Relaxed structures from a DFT study of an O vacancy near the interface of amorphous Al2O3 on amorphous InGaZnO4

They can include metastable forms and reference structures, such as a clean host or a free molecule. Learned potentials proposed many of the starting structures, and made any amorphous part.

A reaction's end (Al52Ga20HIn20O157Zn20, charge +1), relaxed in r2SCAN:
270
Lattice="11 0 0 0 11 0 0 0 25.6374" pbc="T T T"
O 7.592 9.486 0.242
Ga 8.302 3.74 0.334
O 0.286 9.922 0.251
In 2.583 3.957 0.518
Zn 6.94 0.25 0.7
Zn 3.566 0.547 0.698
O 5.718 7.185 0.66
Ga 5.708 5.302 1.093
O 8.986 5.321 1.088
In 3.593 7.52 1.094
O 1.406 7.724 1.139
In 9.427 9.096 1.085
O 5.882 3.228 1.194
In 10.964 6.144 1.168
O 3.854 5.391 1.34
O 9.084 2.657 1.637
O 3.363 9.816 1.608
O 3.106 2.209 1.655
Zn 10.99 2.894 1.666
O 0.41 0.97 1.768
Zn 1.485 9.651 1.843
O 0.943 4.475 2.186
O 5.831 0.296 2.361
O 9.673 7.528 2.541
O 8.816 10.578 2.535
Ga 5.821 2.121 2.599
O 6.419 5.562 2.878
Zn 8.469 5.797 2.946
Ga 10.388 0.308 3.138
O 4.341 7.708 3.1
Ga 2.876 2.037 3.452
Zn 8.875 2.858 3.546
O 0.426 9.725 3.497
In 4.315 9.895 3.493
O 1.098 6.712 3.716
O 7.169 2.087 3.866
O 4.622 2.701 3.914
Zn 5.008 4.713 3.992
Ga 1.358 4.868 3.982
Ga 10.775 7.969 3.968
O 2.96 0.383 4.197
In 7.429 10.943 4.218
O 9.362 4.553 4.259
Zn 2.915 7.126 4.287
In 6.081 7.347 4.297
O 1.64 3.003 4.353
O 10.102 1.456 4.549
O 6.063 9.415 4.491
O 3.224 5.189 4.599
O 7.965 6.926 5.026
Zn 1.628 10.197 5.011
O 2.999 8.855 5.121
Ga 5.748 2.442 5.53
O 6.189 4.256 5.555
O 8.781 10.112 5.614
Zn 0.137 2.903 5.651
O 10.699 8.133 5.764
O 0.852 4.886 5.906
O 6.66 0.954 6.038
In 8.297 5.011 5.962
O 5.084 6.822 6.116
In 2.801 4.072 6.414
O 4.159 2.374 6.608
In 8.713 8.255 6.636
In 9.792 0.533 6.684
Zn 0.314 6.527 6.717
O 0.878 10.769 6.711
In 3.938 8.315 6.918
Zn 2.775 0.92 7.028
O 9.732 2.635 7.081
O 1.517 2.527 7.169
O 4.214 10.403 7.311
Zn 5.669 5.387 7.354
O 9.434 6.29 7.377
O 1.812 7.655 7.545
In 6.405 10.847 7.744
O 7.446 4.449 7.806
O 7.024 8.821 7.806
Ga 0.828 9.241 7.78
O 4.011 4.526 8.119
O 8.434 0.449 8.37
O 10.104 9 8.411
In 8.066 2.598 8.564
Ga 4.354 2.697 8.589
O 6.04 1.927 8.702
In 0.234 3.075 8.748
Zn 8.555 5.552 9.004
O 3.301 1.148 9.064
O 4.196 8.322 9.056
Ga 3.873 10.222 9.202
O 5.902 6.107 9.256
O 1.941 9.746 9.269
O 10.911 1.137 9.467
Zn 2.26 7.666 9.531
In 6.297 8.141 9.639
O 9.484 3.895 9.669
O 1.715 3.948 9.932
O 5.659 10.411 9.893
Zn 1.615 0.519 9.969
Ga 9.908 8.001 9.967
Ga 4.578 5.253 10.183
O 0.418 7.02 10.188
O 8.282 7.097 10.19
In 9.329 0.199 10.369
O 4.406 3.394 10.471
Zn 6.032 1.37 10.586
O 7.969 1.769 10.691
O 3.097 6.362 10.731
Ga 2.728 3.018 11.238
O 9.713 9.371 11.238
In 1.08 5.441 11.338
O 2.159 1.325 11.611
In 9.259 3.047 11.732
O 3.382 9.294 11.77
O 5.342 5.846 11.94
Zn 7.449 6.305 11.911
Ga 4.205 7.452 11.92
O 5.9 8.4 11.955
O 0.174 3.556 12.097
O 5.22 1.163 12.278
Zn 5.035 10.264 12.256
O 10.052 0.983 12.521
O 8.193 4.644 12.483
O 2.621 4.12 12.76
Ga 0.884 1.08 12.894
Ga 9.791 8.842 13.018
O 8.282 7.711 13.19
Ga 2.296 9.052 13.277
Zn 4.312 4.861 13.373
O 0.514 5.651 13.355
O 0.536 8.233 13.355
O 3.277 7.321 13.475
Ga 5.959 1.973 13.697
Al 0.936 3.963 13.7
O 7.841 2.239 13.813
Ga 6.684 8.413 13.767
O 5.832 3.788 13.935
O 1.481 10.648 13.856
Al 7.635 4.085 14.046
O 6.286 10.173 14.046
O 0.981 2.285 14.219
Al 0.633 6.88 14.539
O 9.494 9.893 14.498
In 9.306 0.985 14.696
H 9.191 3.829 15.031
O 7.427 5.573 15.035
O 3.113 9.22 15.073
O 5.743 7.597 15.234
O 4.134 5.678 15.301
Al 3.627 7.499 15.296
O 5.37 1.422 15.394
O 10.2 7.175 15.518
O 0.869 4.285 15.607
O 1.969 6.744 15.644
Al 1.914 10.398 15.612
Al 6.202 10.881 15.662
O 3.115 3.334 15.796
Al 5.805 5.721 15.851
Al 1.376 2.496 15.975
Al 2.515 5.021 16.023
Al 8.651 6.454 16.018
Al 9.842 8.924 15.955
O 7.851 0.263 16.21
O 2.168 0.961 16.297
O 10.447 1.939 16.284
O 8.214 8.209 16.345
Al 4.617 2.719 16.416
O 0.429 9.645 16.366
Al 9.587 3.451 16.714
O 5.716 4.106 16.762
O 5.533 9.72 16.794
Al 6.543 8.211 16.945
O 8.886 5.103 17.171
O 7.961 2.771 17.289
O 3.934 7.636 17.266
O 6.636 6.376 17.391
Al 7.213 4.335 17.66
O 2.711 10.139 17.687
Al 7.876 1.088 17.779
O 2.482 5.19 17.798
Al 4.175 9.284 17.835
O 4.268 1.905 17.927
O 1.473 2.596 17.996
Al 2.599 1.03 18.122
Al 0.961 9.568 18.087
Al 2.722 6.849 18.321
O 10.26 3.477 18.458
O 1.36 7.915 18.529
O 6.461 0.5 18.643
O 10.209 9.087 18.632
O 9.333 0.805 18.738
Al 10.887 1.795 18.731
Al 1.18 4.293 18.672
O 6.775 8.497 18.717
O 0.873 0.217 18.829
O 0.111 5.704 18.887
Al 9.447 5.023 19.237
Al 7.211 6.788 19.172
O 8.951 6.807 19.324
Al 10.702 7.417 19.284
O 7.469 4.731 19.357
Al 5.094 1.495 19.479
O 4.547 9.322 19.62
Al 9.48 10.301 19.683
Al 6.375 9.953 19.803
O 3.3 0.875 19.892
O 3.454 6.714 19.93
O 1.908 4.221 20.349
O 5.945 6.379 20.352
O 0.464 1.931 20.467
O 5.978 2.788 20.453
O 7.985 10.198 20.524
Al 1 0.196 20.732
Al 4.84 7.753 20.741
Al 6.147 4.614 20.812
O 2.062 9.735 20.845
O 5.543 0.339 20.877
O 9.784 4.681 20.957
O 0.116 7.452 21.009
Al 3.753 10.457 20.953
Al 2.962 5.471 21.075
O 10.447 10.407 21.105
O 6.208 8.771 21.444
Al 1.326 2.996 21.513
O 4.386 4.569 21.648
Al 6.593 1.647 21.829
Al 0.064 5.771 21.841
Al 1.664 8.163 21.788
O 3.62 8.232 22.009
Al 7.59 9.612 22.148
O 1.837 6.272 22.168
O 8.263 2.334 22.257
O 7.191 4.856 22.311
Al 8.867 4.186 22.407
O 1.028 0.477 22.539
O 2.716 2.456 22.524
O 0.464 3.985 22.657
O 3.87 10.917 22.771
Al 4.157 3.379 22.946
Al 10.616 10.254 22.889
O 6.974 0.097 23.005
O 9.065 9.079 22.994
O 5.62 2.403 23.139
O 9.785 5.94 23.099
Al 2.489 0.853 23.332
O 0.772 8.861 23.282
O 5.031 6.428 23.602
Al 4.158 7.902 23.643
Al 6.588 5.76 23.726
Al 9.288 7.467 23.778
Al 5.35 10.823 23.76
Al 8.718 1.728 23.882
O 10.014 0.537 24.193
O 9.324 3.539 24.207
O 7.588 7.169 24.203
O 5.379 9.115 24.255
Al 0.108 3.937 24.352
O 4.075 3.483 24.711
O 2.842 8.054 24.774
O 2.157 0.541 24.991
Al 5.73 2.65 25.038
Al 1.056 8.4 25.024
O 6.704 4.603 25.105
O 5.205 0.813 25.239
O 7.516 1.949 25.192
O 1.011 5.156 25.22
O 10.278 7.672 25.241
Al 6.578 8.227 25.219
O 0.586 2.581 25.368
Al 0.451 0.752 25.53

A reaction's end (Al52Ga20HIn20O157Zn20, charge +1), relaxed in r2SCAN:
270
Lattice="11 0 0 0 11 0 0 0 25.6374" pbc="T T T"
O 7.584 9.479 0.212
O 0.314 9.927 0.175
Ga 8.311 3.741 0.31
In 2.576 3.968 0.477
O 5.702 7.169 0.63
Zn 3.615 0.584 0.736
Zn 7.037 0.268 0.772
In 9.433 9.125 1.027
Ga 5.701 5.292 1.063
O 8.953 5.34 1.052
In 3.584 7.51 1.115
O 1.411 7.738 1.135
O 5.878 3.259 1.159
In 10.938 6.163 1.159
O 3.849 5.382 1.324
O 9.124 2.685 1.61
O 0.407 0.982 1.715
O 3.099 2.241 1.671
Zn 0.032 2.923 1.657
O 3.322 9.898 1.685
Zn 1.448 9.68 1.807
O 0.933 4.543 2.155
O 5.803 0.364 2.376
O 8.722 10.686 2.359
O 9.622 7.563 2.498
Ga 5.778 2.196 2.585
O 6.391 5.596 2.848
Zn 8.421 5.848 2.906
Ga 10.293 0.37 3.031
O 4.267 7.728 3.106
O 0.322 9.774 3.415
Ga 2.831 2.123 3.462
Zn 8.86 2.962 3.5
In 4.21 9.948 3.568
O 1.056 6.787 3.723
O 7.15 2.214 3.825
O 4.579 2.804 3.88
Ga 10.691 8.009 3.937
Zn 4.954 4.805 3.967
Ga 1.319 4.945 3.962
In 7.306 10.995 4.094
O 1.516 3.073 4.249
O 9.366 4.646 4.229
In 6.028 7.388 4.276
O 2.886 0.53 4.398
O 10.041 1.518 4.437
Zn 2.872 7.185 4.354
O 5.983 9.44 4.448
O 3.175 5.242 4.593
O 7.918 7.004 4.991
Zn 1.453 10.171 4.981
O 2.942 8.958 5.117
O 8.709 10.121 5.383
Ga 5.747 2.58 5.466
O 6.195 4.383 5.533
Zn 0.117 2.99 5.61
O 10.659 8.243 5.722
O 6.361 0.917 5.808
O 0.838 4.984 5.915
In 8.296 5.109 5.938
O 4.978 6.929 6.088
In 9.661 0.59 6.437
Zn 2.835 1.053 6.483
O 4.149 2.579 6.545
In 2.752 4.243 6.479
In 8.64 8.36 6.587
O 0.692 10.844 6.623
Zn 0.313 6.661 6.703
In 3.938 8.484 6.944
O 1.552 2.498 7.017
O 9.752 2.66 7
O 9.429 6.409 7.296
O 4.013 10.655 7.289
Zn 5.699 5.574 7.352
O 1.806 7.829 7.51
In 6.248 0.022 7.64
O 6.854 8.98 7.642
Ga 0.758 9.374 7.74
O 7.472 4.588 7.822
O 8.295 0.593 8.057
O 4.029 4.693 8.114
O 10.049 9.065 8.385
O 6.042 2.033 8.505
In 8.084 2.701 8.524
Ga 4.382 2.833 8.475
In 0.255 2.689 8.663
Zn 8.738 5.617 8.961
O 4.148 8.613 9.052
O 5.917 6.387 9.214
Ga 3.644 10.572 9.158
O 3.312 1.481 9.346
O 1.802 9.948 9.261
Zn 2.331 7.875 9.53
O 9.656 3.924 9.55
In 6.372 8.436 9.619
O 1.731 3.67 9.753
O 10.467 1.158 9.851
O 5.42 10.699 9.907
O 0.535 7.047 10.025
Ga 10.031 8.106 9.984
Ga 4.715 5.354 10.141
In 8.654 10.902 10.109
O 8.45 7.14 10.17
O 4.613 3.483 10.376
Zn 0.801 10.966 10.541
Zn 5.916 1.719 10.562
O 7.855 1.928 10.601
O 3.168 6.406 10.648
In 1.259 5.33 10.844
Ga 2.872 2.619 10.883
O 10.377 9.42 11.315
In 9.422 3.026 11.519
O 1.809 1.244 11.655
Zn 7.559 6.339 11.771
O 3.19 9.224 11.768
O 5.425 5.991 11.892
Ga 4.219 7.529 11.905
Zn 4.835 10.384 11.862
O 5.792 8.638 12.019
O 0.032 4.257 12.185
O 4.98 1.244 12.252
O 2.731 3.988 12.321
O 8.102 4.549 12.252
O 9.989 1.3 12.803
Ga 9.952 8.691 12.963
O 8.295 7.76 13.051
Ga 0.798 1.046 13.174
Zn 4.141 5.066 13.22
Al 1.288 3.899 13.336
Ga 2.257 8.954 13.341
O 0.631 7.883 13.431
O 3.366 7.22 13.511
Ga 5.677 1.999 13.718
Al 7.285 4.116 13.699
Ga 6.737 8.571 13.681
O 5.534 3.843 13.79
O 7.556 2.35 13.943
O 1.362 10.528 13.978
O 6.68 10.375 14.111
O 1.112 2.468 14.27
In 8.751 0.686 14.375
O 1.457 5.192 14.443
O 9.608 9.761 14.428
Al 0.794 6.762 14.807
O 7.438 5.439 14.894
O 3.178 9.226 15.04
O 5.806 7.646 15.152
O 4.166 5.692 15.349
Al 3.765 7.528 15.337
O 5.247 1.408 15.439
O 10.214 7.026 15.529
Al 1.937 10.313 15.721
Al 6.199 10.932 15.725
Al 5.848 5.62 15.794
O 3.025 3.357 15.881
Al 9.876 8.812 15.904
Al 2.531 5.09 15.977
Al 8.595 6.362 15.999
O 2.084 6.956 15.977
O 10.366 1.772 16.125
Al 1.39 2.495 16.069
O 7.87 0.201 16.284
O 8.246 8.161 16.285
O 2.105 0.922 16.353
O 0.412 9.568 16.443
Al 4.536 2.709 16.496
H 10.259 0.955 16.631
O 0.495 4.001 16.588
O 5.762 4.015 16.727
O 5.535 9.722 16.769
Al 6.551 8.193 16.873
Al 9.826 3.371 16.966
O 8.892 4.913 16.987
O 6.765 6.327 17.25
O 8.08 2.64 17.3
O 4.125 7.629 17.302
Al 7.296 4.169 17.595
O 2.709 10.056 17.665
O 2.583 5.151 17.783
Al 7.917 1.006 17.856
Al 4.23 9.278 17.87
O 4.237 1.851 17.987
Al 2.575 0.942 18.224
O 1.456 2.415 18.222
Al 2.789 6.829 18.232
Al 0.958 9.466 18.173
Al 1.173 4.245 18.463
O 1.393 7.823 18.585
O 6.469 0.434 18.66
O 9.417 0.684 18.747
O 10.147 3.292 18.732
O 6.805 8.44 18.658
O 10.234 8.972 18.71
O 0.063 5.588 18.853
O 0.892 0.099 18.966
Al 10.933 1.722 19.05
Al 7.231 6.719 19.088
O 7.495 4.636 19.289
O 8.955 6.698 19.308
Al 10.721 7.292 19.292
Al 9.445 4.916 19.367
Al 5.092 1.403 19.526
O 4.597 9.272 19.631
Al 9.534 10.191 19.742
Al 6.415 9.871 19.818
O 3.342 0.734 19.944
O 3.5 6.693 19.888
O 1.898 4.192 20.276
O 5.977 6.301 20.272
O 5.995 2.717 20.448
O 8.018 10.147 20.537
O 0.498 1.804 20.711
Al 4.885 7.672 20.721
Al 6.152 4.547 20.77
Al 1.046 0.069 20.866
O 5.595 0.261 20.912
O 2.077 9.616 20.86
Al 2.975 5.423 20.979
O 0.109 7.343 21.02
Al 3.788 10.302 21.034
O 9.793 4.633 21.059
O 10.461 10.336 21.185
O 6.277 8.678 21.415
Al 1.409 3.018 21.509
O 4.394 4.514 21.59
Al 6.604 1.587 21.838
Al 1.667 8.073 21.782
Al 0.111 5.71 21.9
O 3.7 8.261 21.984
O 1.918 6.245 22.134
Al 7.61 9.564 22.168
O 8.262 2.29 22.256
O 7.185 4.824 22.278
Al 8.829 4.117 22.441
O 2.757 2.39 22.504
O 1.106 0.274 22.662
O 0.592 4.009 22.673
O 3.92 10.875 22.814
Al 4.177 3.353 22.923
O 7.017 0.06 23.032
O 9.073 9.033 23.036
Al 10.631 10.165 22.965
O 5.636 2.371 23.133
O 9.852 5.887 23.184
O 0.757 8.716 23.28
Al 2.549 0.82 23.372
O 5.03 6.399 23.537
Al 4.184 7.887 23.631
Al 6.586 5.739 23.691
Al 9.308 7.418 23.803
Al 5.396 10.802 23.807
Al 8.719 1.681 23.881
O 10.025 0.522 24.198
O 9.343 3.502 24.176
O 7.595 7.131 24.19
O 5.414 9.082 24.236
Al 0.112 3.986 24.336
O 4.083 3.475 24.684
O 2.881 8.057 24.779
O 2.214 0.596 25.038
Al 5.746 2.644 25.023
Al 1.084 8.361 25.023
O 6.712 4.579 25.055
O 7.536 1.947 25.197
O 1.015 5.205 25.205
Al 6.597 8.201 25.212
O 5.243 0.81 25.265
O 0.615 2.622 25.342
O 10.274 7.669 25.268
Al 0.485 0.78 25.497

A reaction's end (Al52Ga20HIn20O157Zn20, charge +1), relaxed in r2SCAN:
270
Lattice="11 0 0 0 11 0 0 0 25.6374" pbc="T T T"
O 7.575 9.479 0.244
O 0.287 9.918 0.241
Ga 8.302 3.747 0.312
In 2.579 3.962 0.492
Zn 6.949 0.255 0.693
Zn 3.558 0.557 0.698
O 5.707 7.183 0.659
Ga 5.702 5.302 1.076
O 8.967 5.331 1.086
In 3.585 7.516 1.097
In 9.419 9.098 1.062
O 5.86 3.24 1.177
In 10.947 6.147 1.171
O 1.397 7.722 1.153
O 3.848 5.386 1.34
O 9.096 2.671 1.617
Zn 0.003 2.908 1.646
O 3.349 9.831 1.615
O 0.416 0.98 1.746
O 3.1 2.225 1.653
Zn 1.471 9.655 1.839
O 0.931 4.498 2.196
O 5.835 0.309 2.373
O 9.652 7.549 2.549
O 8.793 10.613 2.474
Ga 5.8 2.143 2.582
O 6.409 5.576 2.867
Zn 8.454 5.822 2.938
Ga 10.365 0.327 3.087
O 4.312 7.717 3.1
Ga 2.856 2.062 3.447
Zn 8.863 2.907 3.511
O 0.401 9.751 3.494
In 4.282 9.909 3.499
O 7.162 2.133 3.837
O 1.068 6.743 3.752
O 4.606 2.728 3.902
Zn 4.987 4.736 3.965
Ga 1.351 4.9 3.985
Ga 10.744 8.005 3.98
In 7.377 10.954 4.136
O 2.94 0.413 4.2
O 9.37 4.582 4.259
Zn 2.89 7.152 4.293
In 6.056 7.355 4.281
O 1.635 3.039 4.358
O 10.105 1.493 4.491
O 6.029 9.42 4.491
O 3.216 5.219 4.601
O 7.942 6.94 5.017
Zn 1.603 10.236 5.01
O 2.968 8.886 5.119
Ga 5.749 2.479 5.496
O 6.185 4.293 5.535
O 8.755 10.106 5.498
Zn 0.141 2.969 5.646
O 10.668 8.178 5.785
O 0.863 4.929 5.931
O 6.613 0.95 5.958
In 8.298 5.034 5.958
O 5.066 6.876 6.116
In 2.81 4.108 6.428
In 9.766 0.583 6.493
O 4.179 2.406 6.612
In 8.668 8.284 6.594
Zn 0.301 6.572 6.723
O 0.826 10.803 6.701
In 3.905 8.36 6.913
Zn 2.769 0.975 7.044
O 9.749 2.667 7.04
O 1.526 2.539 7.151
Zn 5.68 5.44 7.329
O 4.162 10.468 7.299
O 9.417 6.351 7.39
O 1.774 7.729 7.564
In 6.38 10.87 7.673
O 7.446 4.466 7.792
O 7.041 8.861 7.81
Ga 0.798 9.316 7.813
O 4.051 4.568 8.094
O 8.439 0.477 8.171
In 8.1 2.61 8.532
O 10.091 9.125 8.545
Ga 4.434 2.737 8.558
O 6.093 1.917 8.676
In 0.252 3.061 8.75
Zn 8.551 5.558 9.005
O 4.196 8.387 9.042
O 3.324 1.222 9.145
O 5.93 6.169 9.229
Ga 3.886 10.294 9.193
O 1.951 9.805 9.282
Zn 2.293 7.742 9.534
O 10.942 1.167 9.554
O 9.482 3.879 9.645
In 6.301 8.191 9.656
O 1.823 3.929 9.829
O 5.697 10.43 9.824
In 9.339 0.006 10.025
Ga 9.922 7.982 10.026
Zn 1.62 0.509 10.095
Ga 4.641 5.295 10.18
O 0.458 7.041 10.183
O 8.302 7.093 10.213
O 4.532 3.431 10.413
Zn 6.136 1.302 10.575
O 8.083 1.61 10.618
O 3.138 6.403 10.704
Ga 2.858 2.941 11.086
In 1.178 5.442 11.226
O 9.742 9.393 11.263
O 2.175 1.351 11.706
In 9.299 2.919 11.733
O 3.347 9.31 11.829
O 0.229 3.587 11.887
O 5.384 5.891 11.928
Zn 7.495 6.255 11.932
Ga 4.215 7.486 11.939
O 5.874 8.467 11.941
O 5.227 1.191 12.237
O 8.241 4.569 12.45
Zn 4.976 10.303 12.358
O 2.754 4.1 12.579
O 10.113 1.112 12.741
Ga 0.93 1.107 13.047
Ga 9.773 8.86 13.039
O 8.26 7.721 13.165
O 0.52 8.178 13.343
Ga 2.264 9.027 13.327
Al 1.134 3.885 13.356
Zn 4.336 4.932 13.391
O 0.675 5.535 13.437
O 3.284 7.269 13.485
Ga 5.926 2.009 13.686
O 7.796 2.22 13.817
Ga 6.665 8.42 13.76
O 5.84 3.826 13.914
O 1.48 10.641 13.941
Al 7.678 4.063 14.043
O 6.229 10.176 14.056
O 1.077 2.466 14.282
Al 0.617 6.838 14.543
O 9.489 9.884 14.518
In 9.263 1 14.758
H 9.25 3.828 14.985
O 7.44 5.559 15.021
O 3.083 9.16 15.091
O 5.737 7.588 15.218
Al 3.624 7.45 15.323
O 5.304 1.439 15.369
O 4.128 5.655 15.35
O 10.175 7.148 15.491
O 1.934 6.683 15.667
Al 1.938 10.367 15.705
Al 6.156 10.905 15.67
O 3.031 3.378 15.825
Al 5.819 5.689 15.857
Al 8.628 6.441 16.047
Al 9.841 8.902 15.96
Al 1.331 2.484 16.091
O 7.81 0.247 16.211
Al 2.447 5.022 16.158
O 2.19 0.965 16.308
O 10.48 1.881 16.279
O 8.215 8.208 16.348
Al 4.565 2.735 16.42
O 0.667 4.22 16.364
O 0.426 9.607 16.395
Al 9.832 3.541 16.698
O 5.745 4.067 16.755
O 5.507 9.718 16.79
Al 6.538 8.216 16.934
O 8.066 2.74 17.234
O 8.904 5.09 17.178
O 3.925 7.628 17.281
O 6.65 6.387 17.36
Al 7.277 4.242 17.63
O 2.695 10.114 17.663
Al 7.903 1.089 17.775
O 4.265 1.899 17.927
O 2.575 5.195 17.904
Al 4.171 9.273 17.851
O 1.488 2.5 18.107
Al 0.939 9.536 18.122
Al 2.6 1.008 18.16
Al 2.746 6.857 18.385
O 10.257 3.435 18.539
Al 1.114 4.285 18.533
O 6.475 0.498 18.64
O 1.366 7.899 18.57
O 10.193 9.048 18.646
O 6.767 8.489 18.708
O 9.338 0.767 18.755
Al 10.885 1.765 18.812
O 0.864 0.163 18.883
O 0.077 5.704 18.857
Al 7.197 6.766 19.146
Al 9.437 4.999 19.25
O 7.456 4.692 19.328
Al 10.682 7.387 19.3
O 8.926 6.785 19.354
Al 5.101 1.471 19.475
O 4.549 9.304 19.629
Al 9.477 10.267 19.698
Al 6.379 9.94 19.801
O 3.332 0.829 19.89
O 3.46 6.732 19.986
O 1.843 4.235 20.317
O 5.944 6.359 20.338
O 0.439 1.871 20.543
O 5.975 2.766 20.454
O 7.981 10.174 20.534
Al 0.979 0.146 20.777
Al 6.141 4.592 20.785
Al 4.85 7.732 20.771
O 5.56 0.315 20.884
O 2.059 9.707 20.861
O 9.772 4.672 20.973
O 0.112 7.42 21.02
Al 3.756 10.417 20.973
Al 2.936 5.438 21.054
O 10.43 10.355 21.133
Al 1.316 3.008 21.484
O 6.213 8.745 21.461
O 4.37 4.543 21.626
Al 6.589 1.629 21.823
Al 0.07 5.744 21.847
Al 1.664 8.132 21.795
O 3.629 8.26 22.026
O 1.849 6.258 22.18
Al 7.587 9.597 22.158
O 8.254 2.321 22.258
O 7.177 4.84 22.299
Al 8.85 4.168 22.404
O 2.697 2.433 22.5
O 1.02 0.401 22.585
O 0.477 3.983 22.658
O 3.874 10.918 22.78
Al 4.144 3.354 22.921
Al 10.604 10.212 22.915
O 6.983 0.087 23.022
O 9.054 9.061 23.021
O 5.609 2.38 23.134
O 9.796 5.916 23.123
Al 2.482 0.843 23.331
O 0.755 8.809 23.293
O 5.025 6.429 23.593
Al 6.579 5.753 23.707
Al 4.153 7.904 23.651
Al 9.287 7.443 23.784
Al 5.351 10.823 23.768
Al 8.702 1.708 23.879
O 9.998 0.525 24.209
O 9.316 3.527 24.203
O 7.583 7.152 24.204
Al 0.097 3.95 24.342
O 5.372 9.115 24.264
O 4.064 3.478 24.688
O 2.84 8.048 24.788
O 2.16 0.554 24.997
Al 5.721 2.649 25.024
Al 1.053 8.383 25.03
O 6.697 4.599 25.09
O 7.508 1.951 25.194
O 0.999 5.163 25.225
Al 6.572 8.217 25.213
O 5.205 0.812 25.252
O 10.266 7.662 25.257
O 0.588 2.591 25.354
Al 0.448 0.757 25.511
